Relaxed structures: TiNi6Ge

One point defect at a time was put into TiNi6Ge: Ge-on-Ti antisite; Ni vacancy (next to 4 Ge and 8 Ni); Ge vacancy. The perfect cell has 32 atoms. Its lattice was held, and the atoms relaxed.

A neutral Ge-on-Ti antisite in TiNi6Ge (P4/mmm), 32-atom cell, relaxed in r2SCAN:
{"group": "I4/mmm", "cell": {"a": 7.12, "c": 14.141}, "sites": [["Ge", "2a", 0, 0, 0], ["Ge", "4d", 0, 0.5, 0.25], ["Ge", "4e", 0, 0, 0.2526], ["Ni", "8f", 0.25, 0.25, 0.25], ["Ni", "8h", 0.2481, 0.2481, 0], ["Ni", "16n", 0, 0.249, 0.1266], ["Ni", "16n", 0, 0.2513, 0.3746], ["Ti", "2b", 0, 0, 0.5], ["Ti", "4c", 0, 0.5, 0]]}

A neutral Ge-on-Ti antisite in TiNi6Ge (P4/mmm), 32-atom cell, relaxed in PBEsol:
{"group": "I4/mmm", "cell": {"a": 7.096, "c": 14.113}, "sites": [["Ge", "2a", 0, 0, 0], ["Ge", "4d", 0, 0.5, 0.25], ["Ge", "4e", 0, 0, 0.2523], ["Ni", "8f", 0.25, 0.25, 0.25], ["Ni", "8h", 0.2485, 0.2485, 0], ["Ni", "16n", 0, 0.2493, 0.1263], ["Ni", "16n", 0, 0.2512, 0.3748], ["Ti", "2b", 0, 0, 0.5], ["Ti", "4c", 0, 0.5, 0]]}

A neutral Ge-on-Ti antisite in TiNi6Ge (P4/mmm), 32-atom cell, relaxed in r2SCAN+rVV10:
{"group": "I4/mmm", "cell": {"a": 7.098, "c": 14.092}, "sites": [["Ge", "2a", 0, 0, 0], ["Ge", "4d", 0, 0.5, 0.25], ["Ge", "4e", 0, 0, 0.2526], ["Ni", "8f", 0.25, 0.25, 0.25], ["Ni", "8h", 0.2481, 0.2481, 0], ["Ni", "16n", 0, 0.249, 0.1266], ["Ni", "16n", 0, 0.2513, 0.3745], ["Ti", "2b", 0, 0, 0.5], ["Ti", "4c", 0, 0.5, 0]]}

A neutral Ni vacancy (next to 4 Ge and 8 Ni) in TiNi6Ge (P4/mmm), 32-atom cell, relaxed in r2SCAN:
{"group": "I4/mmm", "cell": {"a": 7.12, "c": 14.141}, "sites": [["Ge", "8h", 0.2477, 0.2477, 0], ["Ni", "2b", 0, 0, 0.5], ["Ni", "4c", 0, 0.5, 0], ["Ni", "4d", 0, 0.5, 0.25], ["Ni", "4e", 0, 0, 0.2475], ["Ni", "16n", 0, 0.2496, 0.3763], ["Ni", "16n", 0, 0.2499, 0.1216], ["Ti", "8f", 0.25, 0.25, 0.25]]}

A neutral Ni vacancy (next to 4 Ge and 8 Ni) in TiNi6Ge (P4/mmm), 32-atom cell, relaxed in PBEsol:
{"group": "I4/mmm", "cell": {"a": 7.096, "c": 14.113}, "sites": [["Ge", "8h", 0.2472, 0.2472, 0], ["Ni", "2b", 0, 0, 0.5], ["Ni", "4c", 0, 0.5, 0], ["Ni", "4d", 0, 0.5, 0.25], ["Ni", "4e", 0, 0, 0.2477], ["Ni", "16n", 0, 0.2497, 0.3761], ["Ni", "16n", 0, 0.2497, 0.1221], ["Ti", "8f", 0.25, 0.25, 0.25]]}

A neutral Ni vacancy (next to 4 Ge and 8 Ni) in TiNi6Ge (P4/mmm), 32-atom cell, relaxed in r2SCAN+rVV10:
{"group": "I4/mmm", "cell": {"a": 7.098, "c": 14.092}, "sites": [["Ge", "8h", 0.2475, 0.2475, 0.5], ["Ni", "2a", 0, 0, 0], ["Ni", "4c", 0, 0.5, 0], ["Ni", "4d", 0, 0.5, 0.25], ["Ni", "4e", 0, 0, 0.2524], ["Ni", "16n", 0, 0.2497, 0.1236], ["Ni", "16n", 0, 0.2497, 0.3784], ["Ti", "8f", 0.25, 0.25, 0.25]]}

A neutral Ge vacancy in TiNi6Ge (P4/mmm), 32-atom cell, relaxed in r2SCAN:
{"group": "I4/mmm", "cell": {"a": 7.12, "c": 14.141}, "sites": [["Ge", "2a", 0, 0, 0], ["Ge", "4c", 0, 0.5, 0], ["Ni", "8f", 0.25, 0.25, 0.25], ["Ni", "8h", 0.2484, 0.2484, 0.5], ["Ni", "16n", 0, 0.2466, 0.3785], ["Ni", "16n", 0, 0.2497, 0.1232], ["Ti", "4d", 0, 0.5, 0.25], ["Ti", "4e", 0, 0, 0.2521]]}

A neutral Ge vacancy in TiNi6Ge (P4/mmm), 32-atom cell, relaxed in PBEsol:
{"group": "I4/mmm", "cell": {"a": 7.096, "c": 14.113}, "sites": [["Ge", "2a", 0, 0, 0], ["Ge", "4c", 0, 0.5, 0], ["Ni", "8f", 0.25, 0.25, 0.25], ["Ni", "8h", 0.248, 0.248, 0.5], ["Ni", "16n", 0, 0.2465, 0.3781], ["Ni", "16n", 0, 0.2497, 0.1235], ["Ti", "4d", 0, 0.5, 0.25], ["Ti", "4e", 0, 0, 0.2521]]}

A neutral Ge vacancy in TiNi6Ge (P4/mmm), 32-atom cell, relaxed in r2SCAN+rVV10:
{"group": "I4/mmm", "cell": {"a": 7.098, "c": 14.092}, "sites": [["Ge", "2a", 0, 0, 0], ["Ge", "4c", 0, 0.5, 0], ["Ni", "8f", 0.25, 0.25, 0.25], ["Ni", "8h", 0.2481, 0.2481, 0.5], ["Ni", "16n", 0, 0.2463, 0.3786], ["Ni", "16n", 0, 0.2498, 0.1231], ["Ti", "4d", 0, 0.5, 0.25], ["Ti", "4e", 0, 0, 0.252]]}
